Relaxed structures from a DFT study of CH2C(O)CHCC(C)CC adsorbed on Ru(10-11)

They can include metastable forms and reference structures, such as a clean host or a free molecule. Learned potentials proposed many of the starting structures, and made any amorphous part.

A slab (C8H3ORu56), relaxed in rev-vdW-DF2 with the first 28 atoms held:
68
Lattice="9.7555 0 0 -4.8777 9.4871 0 0 0 22.5" pbc="T T F"
Ru 3.493 0 6
Ru 8.371 1.355 6
Ru 3.493 2.711 6
Ru -1.385 4.066 6
Ru 3.493 5.421 6
Ru -1.385 6.777 6
Ru 3.493 8.132 6
Ru 0.866 0 6.343
Ru 5.743 1.355 6.343
Ru 0.866 2.711 6.343
Ru 5.744 4.066 6.343
Ru 0.866 5.421 6.343
Ru 5.744 6.777 6.343
Ru 0.866 8.132 6.343
Ru 7.241 0 8.058
Ru 2.363 1.355 8.058
Ru 7.241 2.711 8.058
Ru 2.363 4.066 8.058
Ru -2.515 5.421 8.058
Ru 2.363 6.777 8.058
Ru -2.515 8.132 8.058
Ru 4.614 0 8.401
Ru -0.264 1.355 8.401
Ru 4.614 2.711 8.401
Ru -0.264 4.066 8.401
Ru 4.614 5.421 8.401
Ru -0.264 6.777 8.401
Ru 4.614 8.132 8.401
Ru 6.11 1.374 10.118
Ru 1.251 2.701 10.1
Ru 1.238 5.405 10.13
Ru 6.07 6.78 10.131
Ru 1.232 8.156 10.149
Ru 6.093 4.086 10.157
Ru -3.663 9.475 10.152
Ru 3.492 4.05 10.444
Ru 3.479 1.342 10.489
Ru 8.339 2.733 10.471
Ru -1.431 5.437 10.467
Ru 3.462 6.79 10.495
Ru -1.418 8.134 10.478
Ru 3.48 9.484 10.487
Ru 0.109 1.37 12.118
Ru 5.033 2.742 12.137
Ru 0.113 6.789 12.14
Ru 5.008 0.057 12.218
Ru 0.132 3.997 12.162
Ru 5.014 5.433 12.176
Ru 5.015 8.149 12.205
Ru 7.204 1.375 12.412
Ru 2.324 2.725 12.404
Ru 2.374 0.132 12.493
Ru 7.291 4.047 12.533
Ru 2.378 8.183 12.497
Ru 2.318 5.35 12.574
Ru -2.494 6.754 12.561
C -0.884 5.157 13.42
C -1.114 8.651 13.544
O 3.849 5.79 13.932
C 1.276 6.373 14.032
C -1.109 7.358 13.985
C -0.187 6.24 14.151
C 3.588 7.094 14.269
C 4.735 7.958 14.405
C 2.189 7.374 14.554
H 5.629 7.46 14.802
H 4.538 8.934 14.859
H 1.909 8.124 15.302

A slab (C8H3ORu56), relaxed in rev-vdW-DF2 with the first 28 atoms held:
68
Lattice="9.7555 0 0 -4.8777 9.4871 0 0 0 22.5" pbc="T T F"
Ru 3.493 0 6
Ru 8.371 1.355 6
Ru 3.493 2.711 6
Ru -1.385 4.066 6
Ru 3.493 5.421 6
Ru -1.385 6.777 6
Ru 3.493 8.132 6
Ru 0.866 0 6.343
Ru 5.743 1.355 6.343
Ru 0.866 2.711 6.343
Ru 5.744 4.066 6.343
Ru 0.866 5.421 6.343
Ru 5.744 6.777 6.343
Ru 0.866 8.132 6.343
Ru 7.241 0 8.058
Ru 2.363 1.355 8.058
Ru 7.241 2.711 8.058
Ru 2.363 4.066 8.058
Ru -2.515 5.421 8.058
Ru 2.363 6.777 8.058
Ru -2.515 8.132 8.058
Ru 4.614 0 8.401
Ru -0.264 1.355 8.401
Ru 4.614 2.711 8.401
Ru -0.264 4.066 8.401
Ru 4.614 5.421 8.401
Ru -0.264 6.777 8.401
Ru 4.614 8.132 8.401
Ru 1.191 0.003 10.095
Ru 6.132 1.385 10.132
Ru 1.231 2.714 10.135
Ru 6.116 4.096 10.125
Ru 1.242 5.421 10.139
Ru 6.072 6.783 10.165
Ru 1.25 8.1 10.165
Ru -1.382 2.745 10.433
Ru -1.439 8.127 10.446
Ru 3.463 1.382 10.46
Ru 3.467 4.054 10.511
Ru -1.405 5.446 10.493
Ru 3.469 6.762 10.515
Ru 3.452 9.486 10.489
Ru 4.979 0.01 12.074
Ru 0.154 1.372 12.137
Ru 5.039 2.722 12.123
Ru 0.162 4.04 12.136
Ru 4.988 8.149 12.149
Ru 5.042 5.394 12.197
Ru 0.125 6.769 12.215
Ru 7.276 4.051 12.414
Ru 7.313 1.391 12.491
Ru -2.495 6.713 12.494
Ru -2.621 9.471 12.507
Ru 2.41 2.639 12.557
Ru 2.308 5.46 12.624
Ru 2.336 8.218 12.562
C -1.099 7.908 13.401
C 6.19 0.339 13.727
C 4.348 2.169 13.909
C -1.11 9.216 13.875
O 3.985 5.214 14.017
C 4.799 0.737 14.083
C 3.057 4.302 14.411
C 3.318 2.871 14.592
C 1.815 4.979 14.72
H 0.948 4.369 14.986
H 1.891 5.944 15.228
H 2.76 2.39 15.405

A slab (C8H3ORu56), relaxed in rev-vdW-DF2 with the first 28 atoms held:
68
Lattice="9.7555 0 0 -4.8777 9.4871 0 0 0 22.5" pbc="T T F"
Ru 3.493 0 6
Ru 8.371 1.355 6
Ru 3.493 2.711 6
Ru -1.385 4.066 6
Ru 3.493 5.421 6
Ru -1.385 6.777 6
Ru 3.493 8.132 6
Ru 0.866 0 6.343
Ru 5.743 1.355 6.343
Ru 0.866 2.711 6.343
Ru 5.744 4.066 6.343
Ru 0.866 5.421 6.343
Ru 5.744 6.777 6.343
Ru 0.866 8.132 6.343
Ru 7.241 0 8.058
Ru 2.363 1.355 8.058
Ru 7.241 2.711 8.058
Ru 2.363 4.066 8.058
Ru -2.515 5.421 8.058
Ru 2.363 6.777 8.058
Ru -2.515 8.132 8.058
Ru 4.614 0 8.401
Ru -0.264 1.355 8.401
Ru 4.614 2.711 8.401
Ru -0.264 4.066 8.401
Ru 4.614 5.421 8.401
Ru -0.264 6.777 8.401
Ru 4.614 8.132 8.401
Ru 6.073 1.351 10.147
Ru 6.104 4.069 10.116
Ru 1.215 5.44 10.135
Ru 6.137 6.748 10.148
Ru 1.215 8.14 10.111
Ru 1.251 0.014 10.163
Ru 1.204 2.728 10.162
Ru -1.366 5.378 10.438
Ru 8.355 0.03 10.476
Ru 3.45 1.385 10.476
Ru -1.391 2.722 10.497
Ru 3.451 4.079 10.501
Ru 3.456 6.777 10.462
Ru -1.401 8.129 10.469
Ru 5 2.709 12.141
Ru 0.163 6.815 12.124
Ru 5.014 8.13 12.075
Ru 0.089 1.381 12.183
Ru 0.086 4.116 12.187
Ru 5 5.41 12.197
Ru 0.115 9.479 12.156
Ru 7.175 1.385 12.4
Ru 7.172 4.074 12.412
Ru 2.431 2.745 12.485
Ru 2.377 5.431 12.496
Ru -2.413 6.711 12.509
Ru 2.349 0.051 12.637
Ru 2.348 8.227 12.563
C 3.778 6.603 13.378
C -3.301 7.891 13.709
C 3.916 7.879 13.934
C 0.755 0.447 14.015
O 0.103 4.033 14.238
C 5.222 8.529 14.153
C 0.121 1.644 14.394
C 0.831 2.936 14.392
C 2.234 3.023 14.648
H 8.908 1.632 14.915
H 2.598 4.011 14.947
H 2.72 2.174 15.134
